Relaxed structures: P42/mnm MgTa2O6(100) on Pm-3m BaSnO3(100)

2 cells of MgTa2O6(100) on 5 of BaSnO3(100), with [010] along [012]; the film is strained by +0.5% and −2.0% in the plane and +1.1% along its normal. The learned potential PET-MAD placed the film on the substrate, for up to three pairs of terminations. DFT then relaxed up to 6 Å on each side of the interface, with the rest of the substrate held and the rest of the film rigid, and the same atoms of each slab alone.

The interface (25 Ba, 16 Mg, 171 O, 25 Sn and 32 Ta atoms), relaxed in r2SCAN+rVV10:
269
Lattice="4.1233 8.2465 0 -8.2465 4.1233 0 0 0 53.76" pbc="T T F"
O -2.065 2.06 7.211
O -6.188 6.183 7.211
O -2.065 6.183 7.211
O 2.059 6.183 7.211
O -2.065 10.307 7.211
Ba -8.245 4.122 7.335
Ba -4.122 4.122 7.335
Ba 0.001 4.122 7.335
Ba -4.122 8.245 7.335
Ba 0.001 8.245 7.335
Sn -2.063 2.059 9.25
Sn -6.186 6.183 9.25
Sn -2.063 6.183 9.25
Sn 2.061 6.183 9.25
Sn -2.063 10.306 9.25
O 0 2.06 9.271
O -6.184 4.122 9.271
O -2.061 4.122 9.271
O -4.123 6.183 9.271
O 0 6.183 9.271
O -6.184 8.245 9.271
O -2.061 8.245 9.271
O 2.062 8.245 9.271
O -4.123 10.307 9.271
O 0 10.307 9.271
O -2.063 2.062 11.32
Ba -4.126 4.12 11.35
Ba -0.003 4.12 11.35
O -6.186 6.185 11.32
O -2.063 6.185 11.32
O 2.061 6.185 11.32
Ba -4.126 8.244 11.35
Ba -0.002 8.244 11.35
Ba 4.121 8.244 11.35
O -2.063 10.309 11.32
O -4.123 2.062 13.384
Sn -2.062 2.062 13.384
O 0 2.062 13.384
O -6.185 4.123 13.384
O -2.062 4.123 13.384
O 2.062 4.123 13.384
Sn -6.185 6.185 13.384
O -4.123 6.185 13.384
Sn -2.062 6.185 13.384
O 0 6.185 13.384
Sn 2.062 6.185 13.384
O -2.062 8.247 13.384
O 2.062 8.246 13.384
O -4.123 10.308 13.384
Sn -2.062 10.308 13.384
Ba 0 0 15.445
O -2.062 2.062 15.445
Ba -4.123 4.123 15.445
Ba 0 4.123 15.445
O -6.185 6.185 15.445
O -2.062 6.185 15.445
O 2.062 6.185 15.445
Ba -4.123 8.246 15.445
Ba 0 8.246 15.445
O -2.062 10.308 15.445
O -4.123 2.062 17.507
Sn -2.062 2.062 17.507
O 0 2.062 17.507
O -6.185 4.123 17.507
O -2.062 4.123 17.507
O 2.062 4.123 17.507
Sn -6.185 6.185 17.507
O -4.123 6.185 17.507
Sn -2.062 6.185 17.507
O 0 6.185 17.507
Sn 2.062 6.185 17.507
O -2.062 8.247 17.507
O 2.062 8.246 17.507
O -4.123 10.308 17.507
Sn -2.062 10.308 17.507
Ba 0 0 19.569
O -2.062 2.062 19.569
Ba -4.123 4.123 19.569
Ba 0 4.123 19.569
O -6.185 6.185 19.569
O -2.062 6.185 19.569
O 2.062 6.185 19.569
Ba -4.123 8.246 19.569
Ba 0 8.246 19.569
O -2.062 10.308 19.569
Sn -2.067 2.068 21.606
O -0.002 2.091 21.582
O -6.183 4.12 21.614
O -2.09 4.138 21.6
Sn -6.195 6.19 21.645
O 0.004 6.186 21.599
Sn 2.064 6.191 21.622
O -2.071 8.243 21.619
O 2.085 8.251 21.603
O -4.123 10.31 21.636
Sn -2.067 10.303 21.639
O -0.013 10.278 21.605
O -4.127 6.201 21.671
Sn -2.055 6.185 21.658
O -6.164 8.249 21.654
Ba 0.022 0.084 23.636
O -2.052 2.12 23.622
Ba -4.138 4.091 23.635
Ba -4.101 8.217 23.629
Ba 0.026 8.243 23.642
Ba -0.059 4.138 23.671
O -6.327 6.104 23.725
O 1.985 6.239 23.677
O -2.082 10.286 23.739
O -1.951 6.216 23.771
O 2.146 4.337 25.438
O -4.334 6.098 25.385
O 2.116 8.293 25.369
O -4.173 2.129 25.499
O -2.143 4.113 25.543
Sn -2.095 2.066 25.694
O -0.043 2.18 25.658
Sn 2.399 6.347 25.679
O -3.879 10.379 25.705
Sn -6.293 6.529 25.822
Sn -1.941 9.947 25.836
Sn -2.43 6.046 25.937
O -1.823 7.968 25.888
O -6.296 5.054 27.191
O 1.14 6.401 27.183
O -2.536 1.739 27.664
O -1.341 5.587 27.721
O -3.954 7.03 27.815
O -1.845 10.638 27.787
O 1.439 3.746 27.985
O 3.634 7.944 28.004
Ta -6.868 3.951 28.557
Ta 0.445 5.398 28.573
Mg -4.158 2.512 28.869
Ta -1.392 1.055 29.033
Mg -2.288 6.797 29.031
Ta -5.108 7.927 28.963
O 0.38 1.416 29.615
O 2.312 5.511 29.556
O -5.214 4.146 29.692
O -0.301 6.861 29.73
O -3.3 8.353 29.826
O -2.403 2.627 29.919
O -0.172 4.186 30.18
O -3.366 11.027 30.241
O -5.524 6.767 30.331
O 1.933 8.21 30.291
O -0.764 9.539 30.316
O -2.839 5.436 30.378
Ta -2.596 9.571 31.146
Mg 0.889 2.546 31.23
Ta -1.77 3.944 31.168
Mg 2.916 6.631 31.172
Ta -4.604 5.178 31.285
Ta 0.099 8.005 31.283
O -3.643 3.782 32.125
O -6.362 5.084 32.141
O 1.076 6.531 32.143
O -1.606 7.921 32.093
O -0.939 2.442 32.179
O -4.275 9.26 32.173
O -4.107 6.536 32.647
O 0.882 9.215 32.637
O 1.513 3.806 32.706
O -1.192 5.106 32.678
O 3.57 7.922 32.71
O -1.994 10.678 32.68
Ta -1.527 1.172 33.595
Mg -4.27 2.547 33.598
Ta -7.014 3.92 33.604
Ta 0.535 5.296 33.595
Mg -2.208 6.67 33.598
Ta -4.953 8.043 33.604
O 0.247 1.282 34.496
O -2.405 2.662 34.544
O -5.292 4.108 34.548
O 2.308 5.405 34.496
O -0.344 6.785 34.544
O -3.231 8.231 34.548
O -0.14 4.11 35.026
O -5.5 6.78 35.025
O 1.921 8.233 35.026
O -3.438 10.903 35.025
O -2.845 5.404 35.081
O -0.783 9.527 35.081
Mg 0.885 2.547 35.977
Ta -1.86 3.918 35.973
Ta -4.618 5.297 35.981
Mg 2.947 6.671 35.977
Ta 0.202 8.041 35.973
Ta -2.557 9.42 35.981
O -0.979 2.431 36.926
O -3.632 3.81 36.872
O -6.337 5.106 36.929
O 1.083 6.554 36.926
O -1.57 7.933 36.872
O -4.275 9.229 36.929
O -1.182 5.103 37.404
O -4.071 6.557 37.404
O 0.88 9.226 37.404
O -2.01 10.681 37.404
O 1.525 3.811 37.457
O 3.587 7.934 37.457
Ta -1.527 1.172 38.352
Mg -4.27 2.547 38.355
Ta -7.014 3.92 38.361
Ta 0.535 5.296 38.352
Mg -2.208 6.67 38.355
Ta -4.953 8.043 38.361
O 0.247 1.282 39.253
O -2.405 2.662 39.301
O -5.292 4.108 39.306
O 2.308 5.405 39.253
O -0.344 6.785 39.301
O -3.231 8.231 39.306
O -0.14 4.11 39.783
O -2.845 5.404 39.838
O -5.5 6.78 39.782
O 1.921 8.233 39.783
O -0.783 9.527 39.838
O -3.438 10.903 39.782
Mg 0.885 2.547 40.734
Ta -1.86 3.918 40.73
Ta -4.618 5.297 40.738
Mg 2.947 6.671 40.734
Ta 0.202 8.041 40.73
Ta -2.557 9.42 40.738
O -3.641 3.799 41.614
O -1.58 7.922 41.614
O -0.982 2.437 41.666
O -6.334 5.11 41.669
O 1.08 6.56 41.666
O -4.272 9.233 41.669
O 1.507 3.791 42.242
O -1.186 5.106 42.187
O -4.075 6.548 42.192
O 3.568 7.914 42.242
O 0.876 9.229 42.187
O -2.014 10.671 42.192
Ta -1.516 1.156 43.11
Mg -4.287 2.515 43.137
Ta -7.041 3.92 43.112
Ta 0.546 5.279 43.11
Mg -2.226 6.638 43.137
Ta -4.98 8.043 43.112
O 0.289 1.359 43.966
O -2.389 2.747 44.002
O -5.238 4.172 44.001
O 2.35 5.483 43.966
O -0.328 6.871 44.002
O -3.176 8.295 44.001
O -0.093 4.281 44.607
O -5.388 6.932 44.612
O 1.969 8.404 44.607
O -3.327 11.056 44.612
O -2.725 5.63 44.834
O -0.663 9.754 44.834
Ta -4.658 5.202 45.449
Ta -2.596 9.326 45.449
Ta -1.913 3.831 45.451
Ta 0.149 7.954 45.451
Mg 0.879 2.538 45.583
Mg 2.941 6.662 45.583
O -3.591 3.907 46.411
O -1.529 8.03 46.411
O -0.851 2.851 46.538
O -6.083 5.456 46.534
O 1.21 6.974 46.538
O -4.021 9.579 46.534

The strained slab of P42/mnm MgTa2O6(100) alone (16 Mg, 96 O and 32 Ta atoms), relaxed in r2SCAN+rVV10:
144
Lattice="4.1233 8.2465 0 -8.2465 4.1233 0 0 0 32" pbc="T T F"
O -0.962 5.446 6.642
O -3.97 6.958 6.639
O 1.101 9.57 6.641
O -1.908 11.08 6.64
O 1.54 3.905 6.76
O 3.602 8.028 6.76
Mg -4.295 2.542 7.593
Mg -2.235 6.666 7.593
Ta -1.585 1.086 7.71
Ta -7.085 3.837 7.712
Ta 0.476 5.209 7.71
Ta -5.024 7.961 7.712
O 0.344 1.511 8.34
O 2.405 5.635 8.34
O -0.251 6.944 8.55
O -2.313 2.82 8.55
O -5.264 4.295 8.554
O -3.202 8.418 8.555
O -0.101 4.189 9.167
O -2.821 5.492 9.209
O -5.495 6.884 9.167
O 1.96 8.312 9.167
O -0.759 9.616 9.209
O -3.433 11.007 9.167
Mg 0.851 2.527 10.029
Mg 2.913 6.651 10.029
Ta -1.902 3.926 10.053
Ta -4.626 5.289 10.057
Ta 0.16 8.05 10.053
Ta -2.564 9.412 10.057
O -3.667 3.799 10.921
O -1.605 7.922 10.921
O -1.001 2.432 10.978
O -6.359 5.113 10.983
O 1.06 6.556 10.978
O -4.297 9.236 10.983
O -1.2 5.115 11.499
O -4.095 6.566 11.5
O 0.862 9.238 11.499
O -2.033 10.69 11.5
O 1.493 3.806 11.553
O 3.555 7.929 11.552
Ta -1.545 1.181 12.431
Mg -4.287 2.556 12.433
Ta -7.032 3.929 12.439
Ta 0.517 5.304 12.431
Mg -2.226 6.679 12.433
Ta -4.97 8.052 12.439
O 0.229 1.291 13.331
O 2.291 5.414 13.331
O -2.423 2.671 13.379
O -5.31 4.117 13.384
O -0.361 6.794 13.379
O -3.248 8.24 13.384
O -0.158 4.119 13.861
O -2.862 5.413 13.916
O -5.517 6.789 13.861
O 1.904 8.242 13.861
O -0.801 9.536 13.916
O -3.456 10.912 13.861
Mg 0.868 2.556 14.813
Ta -1.877 3.926 14.808
Ta -4.636 5.306 14.816
Mg 2.929 6.679 14.813
Ta 0.184 8.05 14.808
Ta -2.574 9.429 14.816
O -3.649 3.818 15.708
O -1.588 7.942 15.708
O -0.997 2.439 15.761
O -6.354 5.114 15.765
O 1.065 6.563 15.761
O -4.293 9.238 15.765
O -1.2 5.111 16.239
O -4.089 6.566 16.24
O 0.862 9.235 16.239
O -2.027 10.689 16.24
O 1.508 3.82 16.293
O 3.569 7.943 16.293
Ta -1.545 1.181 17.188
Mg -4.287 2.556 17.191
Ta -7.032 3.929 17.197
Ta 0.517 5.304 17.188
Mg -2.226 6.679 17.191
Ta -4.97 8.052 17.197
O 0.229 1.291 18.088
O -2.423 2.671 18.136
O -5.31 4.117 18.141
O 2.291 5.414 18.088
O -0.361 6.794 18.136
O -3.248 8.24 18.141
O -0.158 4.119 18.619
O -5.517 6.789 18.618
O 1.904 8.242 18.619
O -3.456 10.912 18.618
O -2.862 5.413 18.674
O -0.801 9.536 18.674
Mg 0.868 2.556 19.57
Ta -1.877 3.926 19.565
Ta -4.636 5.306 19.574
Mg 2.929 6.679 19.57
Ta 0.184 8.05 19.565
Ta -2.574 9.429 19.574
O -3.659 3.808 20.449
O -1.597 7.931 20.449
O -1 2.446 20.502
O -6.351 5.119 20.504
O 1.062 6.569 20.502
O -4.29 9.242 20.504
O -1.204 5.115 21.022
O -4.093 6.557 21.028
O 0.858 9.238 21.022
O -2.031 10.68 21.028
O 1.489 3.8 21.077
O 3.551 7.923 21.077
Ta -1.533 1.165 21.945
Ta -7.059 3.928 21.948
Ta 0.528 5.288 21.945
Ta -4.997 8.052 21.948
Mg -4.305 2.524 21.973
Mg -2.243 6.647 21.973
O 0.271 1.368 22.801
O -2.407 2.756 22.838
O -5.256 4.181 22.837
O 2.333 5.492 22.801
O -0.345 6.88 22.838
O -3.194 8.304 22.837
O -0.11 4.29 23.442
O -5.406 6.941 23.448
O 1.951 8.413 23.442
O -3.344 11.065 23.448
O -2.742 5.639 23.67
O -0.681 9.762 23.67
Ta -1.931 3.84 24.287
Ta -4.675 5.211 24.284
Ta 0.131 7.963 24.287
Ta -2.614 9.335 24.284
Mg 0.862 2.547 24.419
Mg 2.923 6.67 24.419
O -3.609 3.916 25.247
O -1.547 8.039 25.247
O -0.869 2.86 25.374
O -6.1 5.465 25.37
O 1.193 6.983 25.374
O -4.039 9.588 25.37

The interface (25 Ba, 16 Mg, 171 O, 25 Sn and 32 Ta atoms), relaxed in r2SCAN+rVV10:
269
Lattice="4.1233 8.2465 0 -8.2465 4.1233 0 0 0 53.76" pbc="T T F"
Sn -2.063 2.06 6.914
O -0.001 2.059 6.895
O -6.182 4.122 6.895
O -2.059 4.122 6.895
Sn -6.187 6.184 6.914
O -4.124 6.182 6.895
Sn -2.063 6.184 6.914
O -0.001 6.182 6.895
Sn 2.06 6.184 6.914
O -6.182 8.245 6.895
O -2.059 8.245 6.895
O 2.064 8.245 6.895
O -4.124 10.306 6.895
Sn -2.063 10.307 6.914
O -0.001 10.306 6.895
O -2.062 2.061 8.94
Ba -4.125 4.12 8.886
Ba -0.002 4.12 8.886
O -6.185 6.184 8.94
O -2.062 6.184 8.94
O 2.062 6.184 8.94
Ba -4.125 8.243 8.886
Ba -0.002 8.243 8.886
Ba 4.122 8.243 8.886
O -2.062 10.307 8.94
O -4.123 2.061 10.996
Sn -2.061 2.06 11.002
O 0.001 2.061 10.996
O -6.183 4.122 10.997
O -2.059 4.122 10.997
Sn -6.184 6.183 11.002
O -4.123 6.184 10.996
Sn -2.061 6.183 11.002
O 0.001 6.184 10.996
Sn 2.062 6.183 11.002
O -6.183 8.245 10.997
O -2.059 8.245 10.997
O 2.064 8.245 10.997
O -4.122 10.308 10.996
Sn -2.061 10.306 11.002
Ba 0 0 13.056
O -2.062 2.062 13.056
Ba -4.123 4.123 13.056
Ba 0 4.123 13.056
O -6.185 6.185 13.056
O -2.062 6.185 13.056
O 2.062 6.185 13.056
Ba -4.123 8.246 13.056
Ba 0 8.246 13.056
O -2.062 10.308 13.056
O -4.123 2.062 15.118
Sn -2.062 2.062 15.118
O 0 2.062 15.118
O -6.185 4.123 15.118
O -2.062 4.123 15.118
O 2.062 4.123 15.118
Sn -6.185 6.185 15.118
O -4.123 6.185 15.118
Sn -2.062 6.185 15.118
O 0 6.185 15.118
Sn 2.062 6.185 15.118
O -2.062 8.247 15.118
O 2.062 8.246 15.118
O -4.123 10.308 15.118
Sn -2.062 10.308 15.118
Ba 0 0 17.18
O -2.062 2.062 17.18
Ba -4.123 4.123 17.18
Ba 0 4.123 17.18
O -6.185 6.185 17.18
O -2.062 6.185 17.18
O 2.062 6.185 17.18
Ba -4.123 8.246 17.18
Ba 0 8.246 17.18
O -2.062 10.308 17.18
O -4.123 2.062 19.241
Sn -2.062 2.062 19.241
O 0 2.062 19.241
O -6.185 4.123 19.241
O -2.062 4.123 19.241
O 2.062 4.123 19.241
Sn -6.185 6.185 19.241
O -4.123 6.185 19.241
Sn -2.062 6.185 19.241
O 0 6.185 19.241
Sn 2.062 6.185 19.241
O -2.062 8.247 19.241
O 2.062 8.246 19.241
O -4.123 10.308 19.241
Sn -2.062 10.308 19.241
Ba 0 0.001 21.291
O -2.064 2.047 21.299
Ba -4.128 4.121 21.288
Ba 0.008 4.124 21.287
O -6.188 6.186 21.305
O -2.053 6.19 21.298
O 2.058 6.188 21.309
Ba -4.129 8.249 21.286
Ba 0.005 8.246 21.289
O -2.06 10.315 21.306
O 0.008 2.061 23.34
O -2.054 4.119 23.302
O -4.139 6.18 23.332
O -2.05 8.236 23.342
O -4.122 10.31 23.349
O -4.123 2.066 23.362
Sn -2.052 2.064 23.376
O -6.189 4.122 23.387
O 2.052 4.138 23.37
Sn -6.19 6.187 23.391
Sn -2.07 6.171 23.364
O 0.009 6.19 23.386
Sn 2.073 6.202 23.402
O 2.062 8.254 23.366
Sn -2.067 10.304 23.383
Ba -4.111 4.07 25.314
Ba 0.019 4.165 25.296
Ba -4.118 8.213 25.281
Ba -0.046 8.26 25.303
O -2.03 2.11 25.404
Ba -8.225 4.148 25.35
O -2.101 6.121 25.385
O -6.221 6.22 25.441
O -2.058 10.255 25.42
O 2.092 6.225 25.466
O -1.161 7.258 27.946
O -3.486 2.942 28.042
O -6.481 4.315 28.08
O -4.34 8.454 28.06
O -0.933 1.319 28.165
O 1.075 5.354 28.25
Mg -2.569 8.29 29.024
Ta -2.021 2.642 29.085
Mg -4.732 4.118 29.086
Ta -7.487 5.412 29.115
Ta 0.119 6.792 29.14
Ta -5.423 9.507 29.07
O -0.117 3.078 29.739
O 2.006 7.211 29.687
O -5.679 5.875 29.94
O -3.626 10.003 29.941
O -2.73 4.37 29.965
O -0.704 8.462 30.063
O -2.61 1.626 30.539
O -5.305 2.933 30.632
O -7.977 4.354 30.579
O -0.538 5.763 30.563
O -3.233 7.059 30.593
O -5.893 8.473 30.554
Mg 0.43 4.101 31.424
Mg 2.5 8.244 31.431
Ta -2.317 5.498 31.459
Ta -5.035 6.877 31.464
Ta -0.269 9.622 31.501
Ta -2.996 10.995 31.466
O -4.09 5.381 32.322
O -2.039 9.513 32.348
O -1.417 4.011 32.386
O -6.769 6.69 32.374
O 0.674 8.14 32.401
O -4.725 10.815 32.377
O -3.679 2.576 32.918
O -6.577 4.021 32.904
O -1.611 6.698 32.899
O -4.507 8.146 32.898
O -0.98 1.269 32.953
O 1.081 5.385 32.955
Ta -1.959 2.76 33.841
Mg -4.702 4.135 33.844
Ta -7.447 5.508 33.85
Ta 0.102 6.883 33.841
Mg -2.641 8.258 33.844
Ta -5.385 9.631 33.85
O -0.186 2.87 34.742
O 1.876 6.993 34.742
O -2.838 4.249 34.79
O -5.725 5.696 34.795
O -0.776 8.373 34.79
O -3.663 9.819 34.795
O -2.634 1.575 35.272
O -5.339 2.869 35.327
O -7.994 4.245 35.271
O -0.573 5.698 35.272
O -3.277 6.992 35.327
O -5.932 8.368 35.271
Mg 0.453 4.135 36.223
Ta -2.292 5.505 36.219
Ta -5.051 6.884 36.227
Mg 2.515 8.258 36.223
Ta -0.231 9.629 36.219
Ta -2.989 11.008 36.227
O -4.064 5.397 37.118
O -2.002 9.521 37.118
O -1.411 4.018 37.172
O -6.769 6.693 37.175
O 0.65 8.142 37.172
O -4.707 10.817 37.175
O -3.676 2.567 37.65
O -1.614 6.69 37.65
O -0.969 1.275 37.703
O -6.565 4.022 37.65
O 1.093 5.399 37.703
O -4.504 8.145 37.65
Ta -1.959 2.76 38.599
Mg -4.702 4.135 38.601
Ta -7.447 5.508 38.607
Ta 0.102 6.883 38.599
Mg -2.641 8.258 38.601
Ta -5.385 9.631 38.607
O -0.186 2.87 39.499
O -2.838 4.249 39.547
O 1.876 6.993 39.499
O -0.776 8.373 39.547
O -5.725 5.696 39.552
O -3.663 9.819 39.552
O -2.634 1.575 40.029
O -7.994 4.245 40.028
O -0.573 5.698 40.029
O -5.932 8.368 40.028
O -5.339 2.869 40.084
O -3.277 6.992 40.084
Mg 0.453 4.135 40.98
Ta -2.292 5.505 40.976
Ta -5.051 6.884 40.984
Mg 2.515 8.258 40.98
Ta -0.231 9.629 40.976
Ta -2.989 11.008 40.984
O -1.415 4.025 41.913
O -4.074 5.386 41.86
O -6.766 6.698 41.915
O 0.647 8.148 41.913
O -2.012 9.51 41.86
O -4.705 10.821 41.915
O -3.68 2.571 42.433
O -6.569 4.013 42.438
O -1.618 6.694 42.433
O -4.508 8.136 42.438
O -0.987 1.255 42.488
O 1.074 5.378 42.488
Ta -1.948 2.744 43.356
Mg -4.72 4.103 43.383
Ta -7.474 5.507 43.358
Ta 0.114 6.867 43.356
Mg -2.658 8.226 43.383
Ta -5.412 9.631 43.358
O -0.144 2.947 44.212
O -2.822 4.335 44.248
O -5.67 5.76 44.247
O 1.918 7.07 44.212
O -0.76 8.459 44.248
O -3.609 9.883 44.247
O -2.587 1.746 44.853
O -7.882 4.397 44.858
O -0.525 5.869 44.853
O -5.821 8.52 44.858
O -5.219 3.095 45.081
O -3.157 7.218 45.081
Ta -2.345 5.419 45.697
Ta -5.09 6.79 45.695
Ta -0.284 9.542 45.697
Ta -3.029 10.914 45.695
Mg 0.447 4.126 45.829
Mg 2.508 8.249 45.829
O -4.023 5.495 46.657
O -1.962 9.618 46.657
O -1.284 4.439 46.785
O -6.515 7.043 46.781
O 0.778 8.562 46.785
O -4.453 11.167 46.781
